Relaxed structures: monolayer GeSe on NbN(100)

The learned potential PET-MAD placed the sheet on the contact. DFT then relaxed the sheet and the contact's outer planes.

The sheet on a slab of the contact (Ge20N72Nb72Se20), relaxed in r2SCAN+rVV10:
184
Lattice="0 9.2557 0 -18.8415 0 0 0 0 26.7059" pbc="T T F"
N -15.701 0 6.999
N -12.561 0 6.999
N -9.421 0 6.999
N -6.28 0 6.999
N -3.14 0 6.999
N 0 0 6.999
N -15.701 3.085 6.999
N -12.561 3.085 6.999
N -9.421 3.085 6.999
N -6.28 3.085 6.999
N -3.14 3.085 6.999
N 0 3.085 6.999
N -15.701 6.17 6.999
N -12.561 6.17 6.999
N -9.421 6.17 6.999
N -6.28 6.17 6.999
N -3.14 6.17 6.999
N 0 6.17 6.999
Nb -17.271 1.543 7.333
Nb -14.131 1.543 7.333
Nb -10.991 1.543 7.333
Nb -7.851 1.543 7.333
Nb -4.71 1.543 7.333
Nb -1.57 1.543 7.333
Nb -17.271 4.628 7.333
Nb -14.131 4.628 7.333
Nb -10.991 4.628 7.333
Nb -7.851 4.628 7.333
Nb -4.71 4.628 7.333
Nb -1.57 4.628 7.333
Nb -17.271 7.713 7.333
Nb -14.131 7.713 7.333
Nb -10.991 7.713 7.333
Nb -7.851 7.713 7.333
Nb -4.71 7.713 7.333
Nb -1.57 7.713 7.333
Nb -15.701 0 9.273
Nb -12.561 0 9.273
Nb -9.421 0 9.273
Nb -6.28 0 9.273
Nb -3.14 0 9.273
Nb 0 0 9.273
Nb -15.701 3.085 9.273
Nb -12.561 3.085 9.273
Nb -9.421 3.085 9.273
Nb -6.28 3.085 9.273
Nb -3.14 3.085 9.273
Nb 0 3.085 9.273
Nb -15.701 6.17 9.273
Nb -12.561 6.17 9.273
Nb -9.421 6.17 9.273
Nb -6.28 6.17 9.273
Nb -3.14 6.17 9.273
Nb 0 6.17 9.273
N -17.271 1.543 9.464
N -14.131 1.543 9.464
N -10.991 1.543 9.464
N -7.851 1.543 9.464
N -4.71 1.543 9.464
N -1.57 1.543 9.464
N -17.271 4.628 9.464
N -14.131 4.628 9.464
N -10.991 4.628 9.464
N -7.851 4.628 9.464
N -4.71 4.628 9.464
N -1.57 4.628 9.464
N -17.271 7.713 9.464
N -14.131 7.713 9.464
N -10.991 7.713 9.464
N -7.851 7.713 9.464
N -4.71 7.713 9.464
N -1.57 7.713 9.464
N -15.701 0 11.558
N -12.561 0 11.558
N -9.421 0 11.558
N -6.28 0 11.558
N -3.14 0 11.558
N 0 0 11.558
N -15.701 3.085 11.558
N -12.561 3.085 11.558
N -9.421 3.085 11.558
N -6.28 3.085 11.558
N -3.14 3.085 11.558
N 0 3.085 11.558
N -15.701 6.17 11.558
N -12.561 6.17 11.558
N -9.421 6.17 11.558
N -6.28 6.17 11.558
N -3.14 6.17 11.558
N 0 6.17 11.558
Nb -17.271 1.543 11.767
Nb -14.131 1.543 11.767
Nb -10.991 1.543 11.767
Nb -7.851 1.543 11.767
Nb -4.71 1.543 11.767
Nb -1.57 1.543 11.767
Nb -17.271 4.628 11.767
Nb -14.131 4.628 11.767
Nb -10.991 4.628 11.767
Nb -7.851 4.628 11.767
Nb -4.71 4.628 11.767
Nb -1.57 4.628 11.767
Nb -17.271 7.713 11.767
Nb -14.131 7.713 11.767
Nb -10.991 7.713 11.767
Nb -7.851 7.713 11.767
Nb -4.71 7.713 11.767
Nb -1.57 7.713 11.767
Nb -9.455 0.048 13.72
Nb -6.247 0.043 13.72
Nb -18.794 2.974 13.719
Nb -15.76 2.972 13.72
Nb -3.066 2.997 13.75
Nb -9.342 6.232 13.721
Nb -6.353 6.233 13.72
Nb -12.469 6.269 13.731
Nb -3.225 6.269 13.73
Nb -12.478 0.071 13.762
Nb -3.228 0.072 13.762
Nb -12.641 2.993 13.75
Nb -9.407 3.136 13.76
Nb -6.298 3.132 13.76
Nb -18.799 6.087 13.752
Nb -15.738 6.088 13.752
Nb -15.682 9.186 13.776
Nb -0.022 9.192 13.776
N -14.091 4.612 13.879
N -11.005 4.642 13.91
N -4.697 4.641 13.91
N -1.611 4.614 13.881
N -17.274 1.441 13.995
N -14.166 1.484 13.995
N -1.543 1.485 13.997
N -10.952 1.619 13.995
N -7.852 1.565 13.957
N -4.753 1.619 13.996
N -17.271 4.538 13.951
N -7.849 4.665 14.019
N -17.273 7.663 14.008
N -14.096 7.681 13.952
N -10.943 7.737 14.01
N -4.755 7.735 14.01
N -1.603 7.683 13.95
N -7.85 7.804 14.008
Ge -7.854 0.283 16.59
Ge -15.402 4.945 16.566
Ge -0.296 4.944 16.567
Ge -11.614 5.08 16.632
Ge -4.089 5.079 16.632
Ge -11.727 9.226 16.628
Ge -3.974 9.224 16.627
Se -17.269 3.173 16.738
Se -13.448 3.271 16.663
Se -9.701 3.318 16.658
Se -6.002 3.317 16.658
Se -2.252 3.271 16.664
Ge -15.444 9.119 16.666
Ge -0.257 9.119 16.666
Ge -7.852 5.117 16.762
Se -9.736 7.678 16.927
Se -5.967 7.678 16.923
Se -13.555 7.548 17.137
Se -2.145 7.546 17.134
Se -17.271 7.513 17.211
Se -15.378 0.873 18.979
Se -11.626 0.873 18.995
Se -4.076 0.871 18.991
Se -0.323 0.872 18.978
Se -7.852 0.895 19.076
Ge -17.271 2.566 19.23
Ge -13.497 2.582 19.168
Ge -9.747 2.578 19.163
Ge -5.956 2.577 19.161
Ge -2.204 2.581 19.167
Se -15.383 5.272 19.197
Se -0.318 5.271 19.197
Se -11.61 5.384 19.227
Se -4.092 5.384 19.227
Se -7.851 5.444 19.31
Ge -9.771 7.142 19.448
Ge -5.931 7.142 19.445
Ge -13.555 7 19.615
Ge -2.147 6.999 19.613
Ge -17.271 6.922 19.671

The sheet on a slab of the contact (Ge20N90Nb90Se20), relaxed in r2SCAN+rVV10:
220
Lattice="0 9.2557 0 -18.8415 0 0 0 0 28.9241" pbc="T T F"
N -17.271 1.543 6.963
N -14.131 1.543 6.963
N -10.991 1.543 6.963
N -7.851 1.543 6.963
N -4.71 1.543 6.963
N -1.57 1.543 6.963
N -17.271 4.628 6.963
N -14.131 4.628 6.963
N -10.991 4.628 6.963
N -7.851 4.628 6.963
N -4.71 4.628 6.963
N -1.57 4.628 6.963
N -17.271 7.713 6.963
N -14.131 7.713 6.963
N -10.991 7.713 6.963
N -7.851 7.713 6.963
N -4.71 7.713 6.963
N -1.57 7.713 6.963
Nb -15.701 0 7.308
Nb -12.561 0 7.308
Nb -9.421 0 7.308
Nb -6.28 0 7.308
Nb -3.14 0 7.308
Nb 0 0 7.308
Nb -15.701 3.085 7.308
Nb -12.561 3.085 7.308
Nb -9.421 3.085 7.308
Nb -6.28 3.085 7.308
Nb -3.14 3.085 7.308
Nb 0 3.085 7.308
Nb -15.701 6.17 7.308
Nb -12.561 6.17 7.308
Nb -9.421 6.17 7.308
Nb -6.28 6.17 7.308
Nb -3.14 6.17 7.308
Nb 0 6.17 7.308
Nb -17.271 1.543 9.253
Nb -14.131 1.543 9.253
Nb -10.991 1.543 9.253
Nb -7.851 1.543 9.253
Nb -4.71 1.543 9.253
Nb -1.57 1.543 9.253
Nb -17.271 4.628 9.253
Nb -14.131 4.628 9.253
Nb -10.991 4.628 9.253
Nb -7.851 4.628 9.253
Nb -4.71 4.628 9.253
Nb -1.57 4.628 9.253
Nb -17.271 7.713 9.253
Nb -14.131 7.713 9.253
Nb -10.991 7.713 9.253
Nb -7.851 7.713 9.253
Nb -4.71 7.713 9.253
Nb -1.57 7.713 9.253
N -15.701 0 9.453
N -12.561 0 9.453
N -9.421 0 9.453
N -6.28 0 9.453
N -3.14 0 9.453
N 0 0 9.453
N -15.701 3.085 9.453
N -12.561 3.085 9.453
N -9.421 3.085 9.453
N -6.28 3.085 9.453
N -3.14 3.085 9.453
N 0 3.085 9.453
N -15.701 6.17 9.453
N -12.561 6.17 9.453
N -9.421 6.17 9.453
N -6.28 6.17 9.453
N -3.14 6.17 9.453
N 0 6.17 9.453
N -17.271 1.543 11.482
N -14.131 1.543 11.482
N -10.991 1.543 11.482
N -7.851 1.543 11.482
N -4.71 1.543 11.482
N -1.57 1.543 11.482
N -17.271 4.628 11.482
N -14.131 4.628 11.482
N -10.991 4.628 11.482
N -7.851 4.628 11.482
N -4.71 4.628 11.482
N -1.57 4.628 11.482
N -17.271 7.713 11.482
N -14.131 7.713 11.482
N -10.991 7.713 11.482
N -7.851 7.713 11.482
N -4.71 7.713 11.482
N -1.57 7.713 11.482
Nb -15.701 0 11.76
Nb -12.561 0 11.76
Nb -9.421 0 11.76
Nb -6.28 0 11.76
Nb -3.14 0 11.76
Nb 0 0 11.76
Nb -15.701 3.085 11.76
Nb -12.561 3.085 11.76
Nb -9.421 3.085 11.76
Nb -6.28 3.085 11.76
Nb -3.14 3.085 11.76
Nb 0 3.085 11.76
Nb -15.701 6.17 11.76
Nb -12.561 6.17 11.76
Nb -9.421 6.17 11.76
Nb -6.28 6.17 11.76
Nb -3.14 6.17 11.76
Nb 0 6.17 11.76
Nb -17.271 1.543 13.755
Nb -14.131 1.543 13.755
Nb -10.991 1.543 13.755
Nb -7.851 1.543 13.755
Nb -4.71 1.543 13.755
Nb -1.57 1.543 13.755
Nb -17.271 4.628 13.755
Nb -14.131 4.628 13.755
Nb -10.991 4.628 13.755
Nb -7.851 4.628 13.755
Nb -4.71 4.628 13.755
Nb -1.57 4.628 13.755
Nb -17.271 7.713 13.755
Nb -14.131 7.713 13.755
Nb -10.991 7.713 13.755
Nb -7.851 7.713 13.755
Nb -4.71 7.713 13.755
Nb -1.57 7.713 13.755
N -15.701 0 13.962
N -12.561 0 13.962
N -9.421 0 13.962
N -6.28 0 13.962
N -3.14 0 13.962
N 0 0 13.962
N -15.701 3.085 13.962
N -12.561 3.085 13.962
N -9.421 3.085 13.962
N -6.28 3.085 13.962
N -3.14 3.085 13.962
N 0 3.085 13.962
N -15.701 6.17 13.962
N -12.561 6.17 13.962
N -9.421 6.17 13.962
N -6.28 6.17 13.962
N -3.14 6.17 13.962
N 0 6.17 13.962
N -4.677 7.705 15.796
N -14.122 1.533 15.878
N -14.112 7.655 15.881
N -4.708 1.508 16.02
N -1.565 1.54 15.959
N -17.297 1.565 15.958
N -10.967 1.563 15.951
N -7.855 1.56 15.963
Nb -6.188 3.038 15.985
Nb -3.136 3.133 16.001
Nb -18.827 3.177 16.011
Nb -9.47 3.213 16.021
N -7.876 4.626 15.964
N -4.803 4.601 16.03
N -1.504 4.646 15.991
Nb -12.608 0.043 16.143
Nb -15.661 0.086 16.141
N -17.278 4.632 16.08
N -11.032 4.573 16.135
N -14.143 4.654 16.085
Nb -3.209 5.947 16.129
Nb -15.767 6.113 16.054
Nb -12.402 6.177 16.113
Nb -9.578 6.201 16.091
Nb -6.384 6.287 16.124
Nb 0.002 6.413 16.083
N -17.156 7.746 16.072
N -7.926 7.702 16.111
N -1.65 7.725 16.087
N -11.019 7.816 16.066
Nb -18.795 9.157 16.097
Nb -9.392 9.233 16.05
Nb -15.63 3.012 16.198
Nb -12.646 3.043 16.202
Nb -6.293 9.172 16.239
Nb -3.098 9.218 16.227
Ge -4.685 7.565 17.864
Se -14.146 8.923 18.349
Se -2.722 0.816 18.747
Ge -15.677 2.051 18.664
Ge -12.583 2.065 18.666
Se -2.693 4.759 18.748
Ge -0.577 6.071 18.741
Se -17.863 0.435 18.762
Se -10.416 0.456 18.763
Se -6.725 0.791 18.752
Ge -8.813 2.401 18.785
Ge -0.617 2.382 18.77
Se -6.774 4.811 18.778
Ge -8.928 6.013 18.757
Ge -4.729 2.464 18.851
Ge -15.896 6.198 18.94
Ge -12.372 6.177 18.945
Se -17.663 4.52 19.562
Se -10.665 4.466 19.622
Se -14.148 4.675 19.716
Ge -14.127 1.133 20.5
Se -4.727 7.395 20.58
Se -8.489 7.285 20.829
Se -0.999 7.283 20.844
Se -16.036 7.37 21.049
Se -12.26 7.379 21.032
Ge -6.598 8.956 21.099
Ge -2.872 8.975 21.101
Ge -17.889 8.921 21.193
Ge -10.411 8.941 21.193
Se -8.493 2.664 21.286
Se -4.737 2.743 21.284
Se -0.95 2.667 21.274
Ge -2.775 4.433 21.316
Ge -6.688 4.464 21.325
Ge -17.89 4.438 22.102
Ge -10.424 4.403 22.153
Se -16.016 2.914 22.429
Ge -14.162 4.606 22.415
Se -12.316 2.9 22.478
